Relaxed point defects in Ba4Hf2C2O7 (P4/nmm)

Each is one defect in a periodic cell, named by the atoms that it adds and removes. Nearby atoms may have rearranged, and its site needn't be the most stable one. Unless it was free, the lattice is the bulk crystal's, which may come from another functional.

Ba in place of one O atom (Ba33C16Hf16O55, charge +2, atomic moments summing to 0.8 μB), relaxed in r2SCAN:
120
Lattice="11.8049 0 0 0 11.8049 0 0 0 15.3163" pbc="T T T"
Hf 1.471 1.469 1.916
Hf 7.374 1.469 2.033
O 5.901 5.899 2.044
O 8.846 5.9 2.05
Hf 1.471 7.371 2.034
O 5.901 8.847 2.041
O 8.847 8.846 2.043
O 0.021 0.02 2.13
O 2.922 0.02 2.127
O 5.903 0.008 2.056
O 8.844 0.008 2.059
O 0.02 2.921 2.107
O 2.921 2.921 2.123
O 5.904 2.932 2.056
O 8.842 2.933 2.057
Hf 4.422 4.421 2.098
Hf 10.324 4.421 2.096
O 0.009 5.902 2.057
O 2.933 5.902 2.059
Hf 7.373 7.373 2.056
O 0.01 8.843 2.056
O 2.933 8.842 2.056
Hf 4.421 10.324 2.098
Hf 10.325 10.325 2.098
Ba 4.585 1.471 3.995
Ba 10.163 1.474 3.993
Ba 7.372 4.444 4.014
Ba 1.468 4.581 3.994
Ba 4.444 7.373 4.012
Ba 10.302 7.374 4.013
Ba 1.472 10.159 3.994
Ba 7.373 10.301 4.013
O 4.433 4.424 4.085
O 10.327 4.417 4.084
O 4.431 10.314 4.084
O 10.319 10.31 4.085
O 7.373 1.472 4.248
O 1.47 7.373 4.248
O 7.372 7.376 4.206
Ba 1.472 1.461 5.693
Ba 7.374 7.37 6.849
C 4.061 1.464 7.009
Ba 7.376 1.468 6.978
C 10.697 1.464 7.01
C 1.473 4.042 7.01
C 7.381 4.419 6.992
Ba 1.472 7.367 6.977
C 4.423 7.379 6.992
C 10.327 7.365 6.991
C 7.367 10.323 6.992
C 1.473 10.677 7.009
C 4.419 1.463 8.222
C 10.332 1.464 8.221
C 1.474 4.407 8.221
C 7.373 4.374 8.247
C 4.379 7.359 8.246
C 10.368 7.368 8.246
C 1.475 10.321 8.222
C 7.382 10.363 8.247
Ba 4.431 4.422 8.347
Ba 10.321 4.423 8.34
Ba 4.434 10.309 8.333
Ba 10.32 10.31 8.346
Ba 1.482 1.449 8.876
O 4.419 4.41 11.042
O 10.333 4.411 11.043
O 4.423 10.321 11.038
O 10.334 10.325 11.04
O 1.441 1.52 11.168
O 7.369 1.474 11.179
Ba 7.374 4.445 11.239
O 1.469 7.379 11.179
Ba 4.448 7.37 11.237
O 7.37 7.377 11.171
Ba 10.299 7.369 11.239
Ba 7.373 10.296 11.238
Ba 4.563 1.469 11.266
Ba 10.19 1.472 11.266
Ba 1.468 4.551 11.267
Ba 1.471 10.178 11.266
Hf 1.47 1.47 13.171
Hf 7.374 1.469 13.178
O 2.947 2.943 13.189
O 5.893 2.946 13.21
O 8.854 2.946 13.21
O 11.798 2.945 13.205
Hf 4.418 4.416 13.185
Hf 10.327 4.417 13.186
O 2.948 5.891 13.206
O 5.888 5.888 13.208
O 8.857 5.888 13.204
O 11.798 5.891 13.21
Hf 1.47 7.37 13.178
Hf 7.373 7.372 13.163
O 2.947 8.852 13.21
O 5.887 8.857 13.21
O 8.858 8.857 13.208
O 11.799 8.852 13.211
Hf 4.418 10.326 13.181
Hf 10.329 10.326 13.183
O 2.944 11.802 13.159
O 5.892 11.798 13.21
O 8.855 11.798 13.206
O 11.803 11.8 13.177
O 1.477 1.458 15.267
Ba 4.459 1.471 15.265
O 7.375 1.466 15.308
Ba 10.288 1.471 15.268
O 4.396 4.399 15.269
Ba 7.373 4.438 15.281
O 10.342 4.405 15.269
Ba 1.47 4.456 15.266
O 1.474 7.369 15.308
Ba 4.441 7.373 15.282
O 7.376 7.369 15.304
Ba 10.305 7.373 15.281
Ba 1.47 10.284 15.265
Ba 7.373 10.302 15.281
O 4.388 10.359 15.266
O 10.352 10.356 15.268

Ba in place of one O atom (Ba33C16Hf16O55, charge +3, atomic moments summing to 0.5 μB), loosely relaxed in r2SCAN:
120
Lattice="11.8049 0 0 0 11.8049 0 0 0 15.3163" pbc="T T T"
O 7.375 7.37 0.001
Hf 1.471 1.469 1.899
Hf 7.373 1.47 2.026
Hf 1.471 7.371 2.026
O 0.023 0.022 2.123
O 2.92 0.022 2.117
O 5.903 0.008 2.056
O 8.844 0.008 2.06
O 0.022 2.92 2.092
O 2.919 2.918 2.113
O 5.903 2.932 2.053
O 8.842 2.933 2.056
Hf 4.419 4.419 2.096
Hf 10.326 4.42 2.096
O 0.007 5.903 2.057
O 2.933 5.902 2.06
O 5.897 5.897 2.063
O 8.849 5.897 2.072
Hf 7.373 7.373 2.068
O 0.009 8.843 2.053
O 2.933 8.842 2.055
O 5.897 8.85 2.056
O 8.849 8.849 2.06
Hf 4.419 10.327 2.096
Hf 10.327 10.328 2.096
Ba 4.601 1.473 3.964
Ba 10.149 1.477 3.964
Ba 7.369 4.44 4.015
Ba 1.467 4.597 3.964
Ba 4.443 7.375 4.015
Ba 10.305 7.377 4.014
Ba 1.47 10.145 3.964
Ba 7.372 10.304 4.015
O 4.4 4.388 4.088
O 10.363 4.377 4.088
O 4.398 10.344 4.087
O 10.351 10.338 4.088
O 7.373 7.378 4.213
O 7.374 1.471 4.251
O 1.471 7.374 4.251
Ba 1.473 1.466 5.625
Ba 7.375 7.368 6.844
C 4.018 1.461 7.007
Ba 7.377 1.467 6.973
C 10.744 1.464 7.011
C 1.473 3.994 7.011
C 7.381 4.419 7.004
Ba 1.473 7.361 6.973
C 4.425 7.376 7.003
C 10.327 7.364 7.004
C 7.369 10.322 7.002
C 1.477 10.72 7.006
C 4.451 1.463 8.187
C 10.302 1.459 8.189
C 1.476 4.435 8.189
C 1.472 10.285 8.186
C 7.376 4.366 8.258
C 4.373 7.358 8.257
C 10.375 7.362 8.258
C 7.38 10.368 8.256
Ba 4.453 4.443 8.394
Ba 10.301 4.441 8.394
Ba 4.457 10.286 8.387
Ba 10.297 10.288 8.392
Ba 1.482 1.45 8.845
O 4.417 4.409 11.037
O 10.335 4.409 11.039
O 4.418 10.326 11.031
O 10.334 10.325 11.035
O 1.437 1.527 11.136
O 7.369 1.475 11.186
O 1.468 7.381 11.187
O 7.372 7.378 11.182
Ba 4.581 1.472 11.272
Ba 10.176 1.472 11.273
Ba 7.373 4.448 11.254
Ba 1.468 4.564 11.274
Ba 4.452 7.369 11.252
Ba 10.297 7.369 11.253
Ba 1.469 10.162 11.272
Ba 7.374 10.294 11.252
O 2.942 0 13.142
Hf 1.47 1.471 13.156
Hf 7.374 1.469 13.184
O 2.946 2.943 13.172
O 5.892 2.945 13.212
O 8.854 2.946 13.211
O 11.8 2.945 13.192
Hf 4.418 4.416 13.193
Hf 10.328 4.417 13.195
O 2.947 5.89 13.205
O 5.887 5.888 13.213
O 8.858 5.889 13.207
O 11.799 5.89 13.21
Hf 1.47 7.369 13.184
Hf 7.373 7.372 13.17
O 2.945 8.855 13.21
O 5.886 8.86 13.214
O 8.86 8.859 13.213
O 11.8 8.854 13.212
Hf 4.416 10.329 13.189
Hf 10.33 10.328 13.192
O -0.001 11.802 13.16
O 5.89 11.8 13.208
O 8.856 11.799 13.205
O 1.477 1.456 15.253
Ba 4.455 1.472 15.261
O 7.375 1.466 15.31
Ba 10.293 1.473 15.263
O 4.393 4.397 15.27
Ba 7.373 4.444 15.286
O 10.344 4.405 15.271
Ba 1.469 4.451 15.263
O 1.473 7.369 15.31
Ba 4.444 7.372 15.286
Ba 10.301 7.372 15.285
Ba 1.47 10.29 15.261
Ba 7.373 10.302 15.285
O 4.385 10.362 15.266
O 10.356 10.36 15.268

Ba in place of one O atom (Ba33C16Hf16O55, charge +1, atomic moments summing to 0.5 μB), loosely relaxed in r2SCAN:
120
Lattice="11.8049 0 0 0 11.8049 0 0 0 15.3163" pbc="T T T"
Hf 1.473 1.469 1.921
Hf 7.373 1.469 2.04
O 5.901 2.931 2.047
O 5.902 5.901 2.041
Hf 1.471 7.372 2.041
O 0.01 8.844 2.047
O 5.901 8.846 2.041
O 8.846 8.843 2.04
O 0.02 0.019 2.134
O 2.922 0.018 2.144
O 5.903 0.005 2.06
O 8.846 0.009 2.054
O 0.018 2.922 2.104
O 2.922 2.923 2.128
O 8.844 2.932 2.054
Hf 4.422 4.421 2.098
Hf 10.324 4.421 2.1
O 0.007 5.902 2.055
O 2.932 5.9 2.053
O 8.846 5.901 2.055
Hf 7.373 7.372 2.054
O 2.934 8.842 2.059
Hf 4.42 10.324 2.107
Hf 10.325 10.324 2.098
Ba 4.592 1.475 4.029
Ba 10.157 1.475 4.023
Ba 7.369 4.431 4.022
Ba 1.467 4.589 4.022
Ba 4.433 7.371 4.023
Ba 10.317 7.377 4.024
Ba 1.467 10.152 4.031
Ba 7.375 10.312 4.025
O 4.441 4.438 4.084
O 10.324 4.421 4.089
O 4.439 10.306 4.102
O 10.306 10.302 4.084
O 7.377 1.475 4.23
O 1.469 7.37 4.231
O 7.373 7.376 4.196
Ba 1.462 1.472 5.707
Ba 7.37 7.373 6.853
C 4.067 1.462 7.016
C 10.697 1.476 7.019
C 1.462 4.043 7.019
C 7.396 4.445 6.991
C 4.438 7.403 6.993
C 10.301 7.35 6.99
C 7.343 10.308 6.993
C 1.477 10.673 7.016
Ba 7.383 1.479 7.094
Ba 1.463 7.36 7.095
Ba 4.417 10.328 8.085
C 4.431 1.46 8.234
C 10.321 1.458 8.231
C 1.48 4.421 8.23
C 7.371 4.353 8.244
C 4.34 7.341 8.245
C 10.389 7.371 8.244
C 1.479 10.311 8.235
C 7.401 10.403 8.245
Ba 4.427 4.411 8.323
Ba 10.339 4.406 8.279
Ba 10.331 10.316 8.323
Ba 1.511 1.424 8.875
O 4.422 4.407 11.046
O 10.337 10.323 11.046
O 10.333 4.411 11.052
O 4.44 10.303 11.071
Ba 4.57 1.446 11.239
O 7.364 1.476 11.168
O 1.398 1.552 11.173
Ba 7.376 4.439 11.23
O 1.467 7.384 11.168
Ba 4.449 7.392 11.214
O 7.365 7.383 11.165
Ba 10.305 7.369 11.229
Ba 1.492 10.173 11.238
Ba 7.352 10.297 11.213
Ba 10.199 1.474 11.252
Ba 1.464 4.543 11.253
O 2.943 11.802 13.149
Hf 1.469 1.471 13.17
Hf 7.373 1.468 13.171
O 2.947 2.942 13.189
O 5.894 2.946 13.212
O 8.853 2.946 13.209
O 11.794 2.948 13.228
Hf 4.418 4.415 13.174
Hf 10.326 4.418 13.184
O 2.947 5.891 13.2
O 5.89 5.887 13.203
O 8.855 5.89 13.201
O 11.799 5.892 13.208
Hf 1.471 7.37 13.171
Hf 7.372 7.373 13.16
O 2.945 8.852 13.217
O 5.891 8.853 13.229
O 8.858 8.856 13.204
O 11.799 8.851 13.212
Hf 4.421 10.323 13.176
Hf 10.33 10.327 13.173
O 0 11.798 13.181
O 5.894 11.798 13.216
O 8.854 11.798 13.2
O 1.483 1.452 15.27
Ba 4.459 1.466 15.266
O 7.377 1.465 15.303
Ba 10.291 1.469 15.268
O 4.395 4.399 15.268
Ba 7.371 4.439 15.284
O 10.332 4.413 15.273
Ba 1.468 4.454 15.268
O 1.474 7.369 15.303
Ba 4.443 7.372 15.281
O 7.38 7.365 15.299
Ba 10.304 7.373 15.281
Ba 1.472 10.285 15.265
Ba 7.373 10.298 15.281
O 4.384 10.361 15.279
O 10.349 10.354 15.267

Hf in place of one Ba atom (Ba31C16Hf17O56, charge +2), loosely relaxed in r2SCAN:
120
Lattice="11.8049 0 0 0 11.8049 0 0 0 15.3163" pbc="T T T"
Ba 4.457 1.474 0.021
O 7.375 1.472 0.015
Ba 10.294 1.474 0.023
Ba 1.473 4.455 0.019
O 1.472 7.375 0.016
O 7.374 7.374 0.012
Ba 10.323 7.377 0.001
Ba 1.474 10.292 0.021
Ba 7.376 10.322 0.007
O 0.008 0.007 2.026
O 2.939 0.007 2.028
O 0.008 2.94 2.029
O 2.938 2.939 2.024
O 5.899 0.008 2.087
O 8.852 0.007 2.09
Hf 1.473 1.473 2.079
Hf 7.377 1.472 2.122
O 5.9 2.94 2.09
O 8.85 2.941 2.085
Hf 4.409 4.409 2.127
Hf 10.341 4.409 2.125
O 0.006 5.9 2.087
O 2.939 5.9 2.089
O 5.899 5.899 2.084
O 8.852 5.898 2.087
Hf 1.472 7.377 2.122
Hf 7.377 7.378 2.085
O 0.006 8.853 2.09
O 2.941 8.851 2.085
O 5.897 8.851 2.086
O 8.854 8.852 2.084
Hf 4.41 10.342 2.125
Hf 10.34 10.342 2.126
Ba 7.375 4.424 4.021
Ba 4.425 7.376 4.019
Ba 10.327 7.376 4.017
Ba 7.376 10.326 4.013
O 1.472 1.473 4.083
Ba 4.328 1.473 4.125
Ba 10.42 1.473 4.123
Ba 1.474 4.33 4.126
O 4.361 4.362 4.126
O 10.386 4.362 4.124
Ba 1.473 10.422 4.123
O 4.362 10.385 4.125
O 10.387 10.387 4.126
O 7.376 1.474 4.235
O 1.475 7.378 4.236
O 7.377 7.376 4.226
Ba 7.373 1.475 6.781
Ba 1.474 7.37 6.782
Ba 7.376 7.376 6.843
C 7.376 4.432 7.009
C 4.431 7.377 7.01
C 10.322 7.374 7.01
C 7.372 10.323 7.011
C 4.626 1.473 7.522
C 10.133 1.474 7.511
C 1.473 4.626 7.522
C 1.474 10.134 7.509
C 3.608 1.473 8.246
C 11.142 1.473 8.246
C 1.473 3.609 8.247
C 1.473 11.142 8.247
C 7.377 4.363 8.263
C 4.362 7.377 8.263
C 10.391 7.379 8.264
C 7.379 10.39 8.264
Ba 4.456 4.456 8.386
Ba 10.297 4.458 8.387
Ba 4.457 10.297 8.388
Ba 10.295 10.294 8.388
Hf 1.472 1.474 8.936
O 1.473 1.474 10.808
O 4.441 4.442 11.012
O 10.313 4.438 11.011
O 4.439 10.313 11.012
O 10.312 10.313 11.011
O 7.376 1.473 11.195
O 1.474 7.377 11.194
O 7.376 7.376 11.191
Ba 4.585 1.473 11.262
Ba 10.165 1.474 11.265
Ba 7.377 4.452 11.265
Ba 1.474 4.586 11.265
Ba 4.452 7.378 11.265
Ba 10.297 7.376 11.26
Ba 1.475 10.166 11.264
Ba 7.376 10.298 11.257
O 0.014 0.013 13.05
O 2.934 2.933 13.05
O 2.934 0.013 13.057
O 0.012 2.934 13.057
Hf 1.474 1.474 13.234
Hf 7.376 1.475 13.216
O 5.887 2.947 13.209
O 8.865 2.947 13.21
Hf 4.42 4.42 13.198
Hf 10.331 4.42 13.195
O 2.948 5.887 13.209
O 5.888 5.888 13.212
O 8.864 5.889 13.214
O 11.803 5.889 13.208
Hf 1.474 7.376 13.216
Hf 7.376 7.375 13.185
O 2.947 8.865 13.209
O 5.89 8.865 13.214
O 8.863 8.866 13.212
O 11.804 8.864 13.208
Hf 4.42 10.33 13.195
Hf 10.332 10.332 13.197
O 5.89 11.802 13.209
O 8.863 11.803 13.21
O 1.472 1.471 15.205
O 4.394 4.395 15.26
Ba 7.376 4.424 15.314
O 10.357 4.395 15.259
Ba 4.424 7.378 15.313
O 4.395 10.359 15.259
O 10.358 10.359 15.259

Hf in place of one Ba atom (Ba31C16Hf17O56, charge -2), loosely relaxed in r2SCAN:
120
Lattice="11.8049 0 0 0 11.8049 0 0 0 15.3163" pbc="T T T"
Ba 4.417 7.378 0.03
Ba 10.316 7.376 0.017
O 4.382 4.477 0.071
O 1.589 7.375 0.122
O 7.288 7.375 0.114
O 4.381 10.279 0.07
O 5.962 2.96 1.823
O 5.966 11.787 1.823
O 11.763 0.002 2.024
Hf 7.35 1.473 1.961
O 11.764 2.947 2.03
O 2.845 2.986 1.957
O 2.848 11.768 1.953
Hf 1.475 1.473 2.086
Hf 4.421 4.273 2.112
Hf 10.313 4.415 2.116
O 0.005 5.912 2.089
O 8.822 5.913 2.12
O 0.004 8.838 2.088
O 8.821 8.84 2.122
Hf 10.316 10.335 2.12
Hf 4.42 10.477 2.111
O 8.829 0.019 2.184
O 8.83 2.925 2.186
Hf 1.484 7.376 2.205
Hf 7.356 7.375 2.201
O 5.854 5.847 2.337
O 5.856 8.905 2.336
O 2.985 5.848 2.363
O 2.986 8.903 2.363
Ba 4.427 7.378 4.041
O 1.316 1.47 4.146
Ba 10.383 1.47 4.1
O 4.559 3.464 4.132
Ba 1.393 4.301 4.075
Ba 7.425 4.337 4.095
O 10.366 4.418 4.116
Ba 10.328 7.375 4.091
O 10.368 10.336 4.119
Ba 7.425 10.413 4.098
Ba 1.394 10.451 4.075
O 4.554 11.289 4.128
O 6.882 1.472 4.187
O 1.389 7.378 4.307
O 7.42 7.376 4.309
Hf 4.931 1.469 4.608
C 4.591 1.469 6.738
C 10.353 1.47 7.047
C 1.498 4.445 6.99
C 7.416 4.426 7.01
Ba 1.501 7.372 6.959
C 4.435 7.387 6.954
Ba 7.372 7.374 7.028
C 1.521 10.303 6.992
C 7.421 10.311 7.012
C 10.352 7.378 7.064
Ba 1.623 1.478 7.221
Ba 4.467 4.275 7.494
Ba 4.486 10.472 7.536
Ba 7.32 1.467 7.663
C 4.448 1.473 8.069
C 1.483 4.425 8.25
C 4.429 7.364 8.218
C 10.396 1.471 8.308
C 7.428 4.447 8.273
C 10.332 7.372 8.318
C 7.45 10.306 8.274
C 1.49 10.351 8.251
Ba 10.359 4.409 8.368
Ba 10.361 10.337 8.369
Ba 4.392 1.48 10.971
O 7.273 1.475 11.118
O 10.368 4.485 11.058
O 10.371 10.265 11.059
O 1.48 1.476 11.171
Ba 10.374 1.475 11.25
Ba 1.551 4.435 11.211
O 4.437 4.433 11.196
Ba 7.275 4.458 11.206
O 1.463 7.379 11.24
Ba 4.416 7.365 11.154
O 7.281 7.377 11.226
Ba 1.546 10.317 11.218
O 4.438 10.315 11.193
Ba 7.284 10.294 11.206
Ba 10.349 7.375 11.286
Hf 7.356 1.474 13.12
O 8.848 2.96 13.123
O 8.849 11.79 13.118
Hf 1.485 1.474 13.177
O 11.785 2.962 13.198
Hf 4.419 4.417 13.211
Hf 10.318 4.428 13.174
O 8.844 5.911 13.229
Hf 1.489 7.375 13.23
Hf 7.345 7.375 13.209
O 8.845 8.839 13.233
Hf 4.42 10.333 13.211
Hf 10.319 10.321 13.176
O 11.784 11.79 13.2
O 2.935 2.963 13.27
O 5.904 2.957 13.302
O 2.947 5.897 13.267
O 5.889 5.894 13.309
O 11.791 5.908 13.291
O 11.79 8.843 13.291
O 2.949 8.855 13.268
O 5.889 8.857 13.301
O 2.937 11.789 13.261
O 5.905 11.794 13.303
O 1.409 1.471 15.289
Ba 4.386 1.476 15.25
O 7.536 1.47 15.274
Ba 10.357 1.476 15.288
Ba 1.453 4.416 15.313
Ba 7.381 4.443 15.286
O 10.255 4.413 15.286
Ba 1.453 10.33 15.309
Ba 7.379 10.301 15.284
O 10.254 10.342 15.288

Hf in place of one Ba atom (Ba31C16Hf17O56, charge +1, atomic moments summing to 0.4 μB), relaxed in r2SCAN:
120
Lattice="11.8049 0 0 0 11.8049 0 0 0 15.3163" pbc="T T T"
Ba 4.457 1.472 0.018
O 7.377 1.472 0.015
Ba 10.297 1.474 0.018
Ba 7.375 4.425 0
Ba 1.47 4.455 0.02
O 1.475 7.377 0.014
O 7.378 7.378 0.017
Ba 10.329 7.376 0
Ba 1.472 10.295 0.018
O 0.007 0.007 2.028
O 2.94 0.007 2.031
O 0.007 2.939 2.032
O 2.939 2.939 2.027
O 5.902 0.005 2.09
O 8.85 0.005 2.093
Hf 1.473 1.473 2.085
Hf 7.375 1.474 2.124
O 5.9 2.94 2.093
O 8.851 2.94 2.09
Hf 4.408 4.408 2.126
Hf 10.343 4.409 2.125
O 0.005 5.902 2.091
O 2.941 5.902 2.093
O 5.898 5.9 2.089
O 8.853 5.9 2.091
Hf 1.472 7.375 2.123
Hf 7.375 7.376 2.092
O 0.007 8.852 2.094
O 2.941 8.85 2.089
O 5.9 8.854 2.091
O 8.852 8.854 2.087
Hf 4.408 10.343 2.126
Hf 10.343 10.343 2.127
Ba 7.376 4.424 4.023
Ba 4.425 7.377 4.025
Ba 10.329 7.377 4.023
Ba 7.375 10.328 4.025
O 1.473 1.472 4.09
O 4.363 4.364 4.126
O 10.385 4.365 4.125
O 4.365 10.385 4.126
O 10.385 10.386 4.127
Ba 4.329 1.472 4.152
O 7.377 1.472 4.236
Ba 10.422 1.472 4.152
Ba 1.472 4.328 4.152
O 1.475 7.378 4.236
O 7.378 7.379 4.231
Ba 1.472 10.421 4.151
Ba 7.376 1.472 6.817
Ba 1.473 7.376 6.817
Ba 7.375 7.378 6.878
C 7.376 4.439 7.006
C 4.438 7.378 7.006
C 10.314 7.376 7.006
C 7.373 10.315 7.005
C 4.617 1.472 7.489
C 10.137 1.471 7.481
C 1.474 4.617 7.489
C 1.473 10.137 7.481
C 3.612 1.472 8.244
C 11.136 1.472 8.244
C 1.472 3.612 8.245
C 1.473 11.136 8.245
Ba 4.406 4.406 8.338
C 7.378 4.39 8.26
Ba 10.347 4.405 8.339
C 4.388 7.379 8.26
C 10.364 7.379 8.26
Ba 4.406 10.346 8.339
Ba 10.346 10.346 8.338
C 7.378 10.363 8.259
Hf 1.472 1.472 8.95
O 1.473 1.472 10.847
O 4.443 4.445 11.029
O 10.309 4.445 11.03
O 4.444 10.309 11.03
O 10.306 10.307 11.029
Ba 4.566 1.473 11.245
O 7.376 1.471 11.187
Ba 10.186 1.472 11.245
Ba 1.473 4.565 11.244
O 1.473 7.376 11.186
O 7.378 7.379 11.193
Ba 10.296 7.378 11.25
Ba 1.472 10.186 11.245
Ba 7.375 4.456 11.25
Ba 4.457 7.377 11.252
Ba 7.376 10.295 11.252
O 0.011 0.011 13.061
O 2.936 0.01 13.067
O 0.011 2.936 13.067
O 2.936 2.936 13.062
Hf 1.473 1.474 13.225
Hf 7.376 1.473 13.205
O 5.888 2.947 13.21
O 8.863 2.947 13.21
Hf 4.423 4.423 13.191
Hf 10.33 4.422 13.19
O -0.001 5.89 13.21
O 2.947 5.889 13.21
O 5.891 5.891 13.218
O 8.862 5.892 13.22
Hf 1.473 7.377 13.205
Hf 7.375 7.376 13.188
O 2.947 8.864 13.21
O 5.891 8.862 13.219
O 8.862 8.862 13.219
O 11.803 8.864 13.21
Hf 4.423 10.329 13.19
Hf 10.33 10.33 13.191
O 5.889 11.804 13.21
O 8.863 11.804 13.21
O 1.474 1.472 15.208
O 4.395 4.397 15.264
O 10.354 4.397 15.264
Ba 4.427 7.377 15.313
Ba 7.374 10.327 15.314
O 4.396 10.355 15.265
O 10.354 10.356 15.264

Hf in place of one Ba atom (Ba31C16Hf17O56, charge -1, atomic moments summing to 0.4 μB), loosely relaxed in r2SCAN:
120
Lattice="11.8049 0 0 0 11.8049 0 0 0 15.3163" pbc="T T T"
O 4.387 4.471 0.045
Ba 4.419 7.372 0.023
Ba 10.318 7.376 0.017
O 1.597 7.373 0.111
O 7.275 7.373 0.107
O 4.385 10.279 0.055
O 5.964 2.957 1.807
O 5.967 11.789 1.814
Hf 7.353 1.473 1.941
O 2.84 2.989 1.942
O 2.848 11.766 1.949
O 11.766 0 2.03
O 11.764 2.945 2.034
Hf 1.476 1.473 2.084
Hf 4.421 4.269 2.09
Hf 10.314 4.416 2.114
O 0.009 5.911 2.085
O 8.817 5.913 2.118
O 0.01 8.838 2.084
O 8.817 8.837 2.12
Hf 10.314 10.333 2.113
Hf 4.423 10.478 2.098
O 8.831 0.019 2.176
O 8.828 2.928 2.181
Hf 1.488 7.373 2.188
Hf 7.351 7.374 2.189
O 5.85 5.842 2.334
O 5.85 8.903 2.336
O 2.99 5.848 2.353
O 2.99 8.901 2.358
Ba 4.426 7.37 4.031
Ba 10.374 1.473 4.078
O 4.555 3.428 4.097
Ba 1.397 4.312 4.061
Ba 7.421 4.34 4.09
O 10.361 4.423 4.114
Ba 10.33 7.371 4.072
O 10.365 10.329 4.113
Ba 1.396 10.439 4.062
Ba 7.423 10.412 4.084
O 4.561 11.314 4.114
O 1.325 1.472 4.161
O 6.892 1.474 4.181
O 1.402 7.374 4.302
O 7.408 7.372 4.31
Hf 4.941 1.474 4.585
C 4.584 1.483 6.747
Ba 1.479 7.374 6.921
C 10.342 1.482 7.022
C 1.549 4.462 7.013
C 7.379 4.47 7.043
C 4.438 7.375 6.995
Ba 7.394 7.383 6.96
C 1.558 10.293 6.999
C 7.395 10.298 7.033
Ba 1.599 1.475 7.085
C 10.343 7.369 7.051
Ba 7.343 1.474 7.676
Ba 4.463 10.43 7.786
Ba 4.457 4.343 7.938
C 4.433 1.482 8.058
C 10.402 1.471 8.281
C 1.473 4.381 8.266
C 7.438 4.407 8.3
C 4.422 7.385 8.255
C 10.348 7.378 8.305
C 7.434 10.339 8.293
C 1.466 10.368 8.252
Ba 10.363 4.416 8.383
Ba 10.356 10.337 8.385
Ba 4.388 1.457 11.037
O 7.29 1.469 11.102
O 4.433 4.429 11.132
O 10.365 4.485 11.058
O 10.366 10.264 11.06
O 1.466 1.47 11.178
Ba 10.38 1.473 11.245
Ba 1.512 4.433 11.235
Ba 7.322 4.457 11.231
O 1.454 7.377 11.231
Ba 4.415 7.387 11.198
O 7.3 7.376 11.222
Ba 1.524 10.319 11.228
O 4.432 10.326 11.156
Ba 7.311 10.292 11.221
Ba 10.351 7.374 11.285
Hf 7.365 1.472 13.106
O 8.849 2.962 13.12
O 8.849 11.788 13.118
Hf 1.479 1.472 13.179
O 2.943 2.959 13.241
O 11.786 2.964 13.203
Hf 4.417 4.418 13.186
Hf 10.318 4.429 13.182
O 2.952 5.895 13.243
O 8.844 5.91 13.236
Hf 1.485 7.376 13.217
Hf 7.351 7.375 13.203
O 8.845 8.839 13.238
Hf 4.417 10.332 13.198
Hf 10.319 10.321 13.182
O 2.943 11.792 13.249
O 11.785 11.788 13.204
O 5.899 2.955 13.263
O 5.885 5.891 13.278
O 11.791 5.906 13.292
O 11.792 8.844 13.288
O 2.952 8.853 13.254
O 5.886 8.858 13.281
O 5.9 11.796 13.277
Ba 4.386 1.476 15.238
O 1.412 1.472 15.29
O 7.532 1.473 15.256
Ba 10.357 1.472 15.286
Ba 1.458 4.416 15.308
Ba 7.379 4.443 15.28
O 10.259 4.412 15.286
Ba 1.454 10.332 15.304
Ba 7.383 10.305 15.284
O 10.259 10.338 15.286
